Relaxed surfaces of MgAl2Si2O8 (Cmce)

Miller indices refer to the conventional cell with roughly a = 5.6 Å, b = 10.8 Å, c = 7.8 Å. A slab's termination, or an adsorbate's site, needn't be the most stable one. Unless it was free, the lattice is the bulk crystal's, which may come from another functional.

A (120) slab (24 Al, 12 Mg, 96 O and 24 Si atoms), relaxed in r2SCAN:
156
Lattice="7.7773 0 0 0 15.7437 0 0 0 26.1051" pbc="T T F"
O 3.604 4.042 7.725
O 0.284 11.914 7.725
O 7.664 0.604 8.133
O 4.005 0.868 8.135
O 0.066 4.537 8.07
O 4.002 8.475 8.133
O 7.661 8.74 8.135
O 3.823 12.409 8.07
Mg 4.069 6.106 8.192
O 5.97 6.575 8.194
Mg 7.597 13.978 8.192
O 5.696 14.447 8.194
Al 5.844 0.582 8.301
O 1.981 2.457 8.314
Si 3.875 2.526 8.302
O 5.628 2.482 8.304
Al 1.819 4.389 8.281
O 2.187 6.132 8.273
Al 5.822 8.454 8.301
O 1.908 10.329 8.314
Si 0.013 10.398 8.302
O 6.038 10.354 8.304
Al 2.07 12.261 8.281
O 1.701 14.004 8.273
Si 7.01 5.536 8.99
Si 4.656 13.408 8.99
Si 0.9 1.474 9.084
Si 2.989 9.346 9.084
O 0.16 6.46 9.946
O 3.729 14.332 9.946
O 0.008 2.45 10.047
Al 6.015 2.748 10.021
Al 2.021 6.423 10.047
O 3.881 10.322 10.047
Al 5.651 10.62 10.021
Al 1.868 14.294 10.047
O 1.891 0.553 10.119
O 3.943 2.691 10.082
O 6.068 4.599 10.076
O 1.998 8.424 10.119
O 7.723 10.562 10.082
O 5.598 12.47 10.076
Mg 3.903 0.489 10.181
O 5.894 0.646 10.197
O 2.093 4.528 10.17
O 3.881 6.613 10.194
Mg 7.763 8.36 10.181
O 5.772 8.518 10.197
O 1.796 12.4 10.17
O 0.007 14.485 10.194
Si 3.016 3.643 11.135
Si 4.728 7.584 11.142
Si 0.873 11.515 11.135
Si 6.938 15.456 11.142
Al 5.884 4.836 11.919
Al 5.782 12.708 11.919
O 0.103 0.699 12.007
O 5.811 2.738 12.019
O 4.034 4.55 11.993
O 1.778 6.665 12.046
O 3.786 8.571 12.007
O 5.855 10.61 12.019
O 7.632 12.422 11.993
O 2.111 14.537 12.046
Al 1.948 0.634 12.144
O 3.813 0.897 12.115
Mg 0.045 2.725 12.092
O 2.024 2.697 12.099
O 5.689 6.665 12.119
Al 1.941 8.506 12.144
O 0.076 8.769 12.115
O 1.865 10.569 12.099
Mg 3.844 10.596 12.092
O 5.977 14.537 12.119
O 7.716 4.75 12.169
O 3.95 12.622 12.169
Si 4.762 1.825 13.054
Si 0.874 5.737 13.051
Si 6.904 9.697 13.054
Si 3.015 13.609 13.051
O 3.827 2.811 13.936
O 0.062 10.683 13.936
O 1.801 0.896 13.987
Mg 3.933 4.837 14.013
O 5.913 4.865 14.006
O 7.701 6.665 13.991
Al 5.836 6.928 13.961
O 2.088 8.768 13.987
O 5.753 12.737 14.006
Mg 7.733 12.709 14.013
O 3.965 14.537 13.991
Al 5.83 14.799 13.961
O 5.666 0.897 14.059
O 0.145 3.011 14.112
O 1.922 4.824 14.086
O 3.991 6.862 14.098
O 6 8.769 14.059
O 3.744 10.883 14.112
O 1.966 12.696 14.086
O 7.675 14.734 14.098
Al 1.995 2.726 14.186
Al 1.893 10.598 14.186
Si 6.904 3.918 14.97
Si 3.049 7.849 14.963
Si 4.762 11.79 14.97
Si 0.839 15.721 14.963
O 7.77 0.949 15.911
O 5.982 3.033 15.935
O 2.005 6.916 15.908
Mg 0.014 7.073 15.924
O 3.896 8.82 15.911
O 5.684 10.905 15.935
O 1.884 14.788 15.908
Mg 3.874 14.945 15.924
O 2.179 2.963 16.029
O 0.055 4.871 16.023
O 5.78 7.009 15.986
O 1.71 10.835 16.029
O 3.834 12.743 16.023
O 5.886 14.881 15.986
Al 5.909 1.139 16.058
Al 2.127 4.814 16.084
O 3.896 5.112 16.058
Al 5.757 9.011 16.058
Al 1.762 12.686 16.084
O 7.77 12.984 16.058
O 4.049 1.101 16.159
O 7.617 8.973 16.159
Si 4.789 6.087 17.021
Si 6.877 13.959 17.021
Si 3.122 2.025 17.115
Si 0.767 9.897 17.115
O 6.076 1.43 17.832
Al 5.707 3.172 17.824
Si 7.764 5.036 17.803
O 1.739 5.08 17.801
O 5.869 5.104 17.791
Al 1.955 6.98 17.804
O 5.59 9.302 17.832
Al 5.959 11.044 17.824
Si 3.902 12.907 17.803
O 2.149 12.952 17.801
O 5.796 12.976 17.791
Al 1.934 14.852 17.804
O 2.081 0.987 17.911
Mg 0.181 1.456 17.913
O 1.808 8.859 17.911
Mg 3.708 9.328 17.913
O 3.955 3.025 18.035
O 0.116 6.693 17.97
O 3.775 6.958 17.972
O 7.711 10.897 18.035
O 3.773 14.565 17.97
O 0.114 14.83 17.972
O 7.493 3.52 18.38
O 4.173 11.391 18.38

A (120) slab (24 Al, 12 Mg, 96 O and 24 Si atoms), relaxed in r2SCAN with the first 52 atoms held:
156
Lattice="7.7773 0 0 0 15.7437 0 0 0 25.2188" pbc="T T F"
O 7.681 2.465 11.126
Al 5.833 2.66 11.089
O 0.096 6.44 11.084
O 3.985 10.337 11.126
Al 5.833 10.532 11.089
O 3.792 14.312 11.084
O 1.898 0.601 11.187
Mg 3.889 0.603 11.185
O 5.879 0.605 11.183
O 6.017 4.522 11.203
O 2.128 4.555 11.167
O 3.792 6.612 11.244
Mg 0 8.475 11.185
O 1.99 8.473 11.187
O 5.787 8.477 11.183
O 1.76 12.427 11.167
O 5.649 12.394 11.203
O 0.096 14.484 11.244
O 3.985 2.637 11.286
Al 1.944 6.417 11.282
O 7.681 10.509 11.286
Al 1.944 14.289 11.282
Si 3.055 3.625 12.172
Si 4.722 7.572 12.16
Si 0.833 11.496 12.172
Si 6.944 15.444 12.16
O 0.096 0.687 13.047
O 3.792 8.559 13.047
Mg 0 2.722 13.147
O 1.99 2.72 13.149
O 5.787 2.723 13.145
O 3.985 4.584 13.089
Al 5.833 4.779 13.051
O 1.76 6.674 13.129
O 1.898 10.592 13.149
Mg 3.889 10.593 13.147
O 5.879 10.595 13.145
O 7.681 12.456 13.089
Al 5.833 12.651 13.051
O 2.128 14.546 13.129
Al 1.944 0.664 13.244
O 3.792 0.859 13.206
O 7.681 4.756 13.248
O 5.649 6.641 13.165
Al 1.944 8.536 13.244
O 0.096 8.731 13.206
O 3.985 12.628 13.248
O 6.017 14.513 13.165
Si 4.722 1.818 14.122
Si 0.833 5.743 14.134
Si 6.944 9.69 14.122
Si 3.055 13.615 14.134
O 1.125 2.93 6.611
O 2.764 10.802 6.611
O 4.009 2.418 7.206
O 7.743 6.246 7.227
O 4.426 6.94 7.18
O 7.657 10.29 7.206
O 3.923 14.117 7.227
O 7.24 14.812 7.18
O 6.109 0.106 7.313
O 2.104 0.326 7.316
O 1.906 4.081 7.293
Mg 7.722 4.244 7.302
O 5.796 4.409 7.3
O 5.557 7.978 7.313
O 1.785 8.198 7.316
O 1.983 11.952 7.293
Mg 3.944 12.116 7.302
O 5.87 12.281 7.3
Al 2.352 2.016 7.494
Al 5.996 6.198 7.455
Al 1.537 9.888 7.494
Al 5.67 14.07 7.455
Si 4.759 3.442 8.153
Si 0.87 7.243 8.184
Si 6.907 11.314 8.153
Si 3.019 15.115 8.184
O 3.756 4.446 8.965
O 0.132 12.318 8.965
O 4.027 0.304 9.104
Al 5.851 0.633 9.087
O 7.639 8.176 9.104
Al 5.815 8.505 9.087
O 5.652 2.485 9.222
O 1.882 6.315 9.197
Mg 3.862 6.469 9.164
O 6.014 10.357 9.222
O 2.007 14.187 9.197
Mg 0.027 14.341 9.164
O 7.676 0.601 9.313
O 1.832 2.42 9.252
Al 1.934 4.288 9.287
O 0.081 4.478 9.287
O 5.895 6.311 9.295
O 3.989 8.473 9.313
O 2.057 10.292 9.252
Al 1.954 12.16 9.287
O 3.807 12.35 9.287
O 5.771 14.183 9.295
Si 0.855 1.523 10.224
Si 6.958 5.434 10.234
Si 3.034 9.395 10.224
Si 4.708 13.306 10.234
O 3.804 2.787 15.029
Al 5.847 6.871 15.043
O 0.085 10.659 15.029
Al 5.819 14.743 15.043
O 1.743 0.908 15.116
O 5.643 0.887 15.126
Mg 3.951 4.818 15.114
O 1.935 4.855 15.087
O 5.929 4.858 15.127
O 7.708 6.708 15.054
O 2.146 8.78 15.116
O 6.023 8.759 15.126
O 1.954 12.727 15.087
O 5.736 12.73 15.127
Mg 7.715 12.689 15.114
O 3.958 14.58 15.054
Al 1.964 2.742 15.248
O 0.153 3.024 15.222
O 4.004 6.843 15.202
Al 1.925 10.614 15.248
O 3.736 10.896 15.222
O 7.662 14.715 15.202
Si 3.076 7.813 16.123
Si 0.813 15.685 16.123
Si 6.989 3.97 16.169
Si 4.677 11.841 16.169
Al 5.979 1.298 16.891
Al 5.687 9.17 16.891
Al 1.996 5.023 16.959
O 1.991 6.892 16.979
O 5.888 6.876 16.992
Mg 0.071 7.089 17.023
Al 1.893 12.895 16.959
O 5.778 14.748 16.992
O 1.898 14.764 16.979
Mg 3.817 14.961 17.023
O 7.671 0.798 17.124
O 6.045 3.043 17.064
O 2.279 3.111 17.052
O 0.182 4.946 17.107
O 3.995 8.67 17.124
O 5.621 10.915 17.064
O 1.609 10.982 17.052
O 3.707 12.818 17.107
O 3.81 5.16 17.257
O 0.079 13.032 17.257
O 4.225 1.157 17.519
O 7.441 9.029 17.519
Si 4.901 6.067 18.126
Si 6.765 13.939 18.126
Si 3.363 2.438 18.197
Si 0.526 10.309 18.197
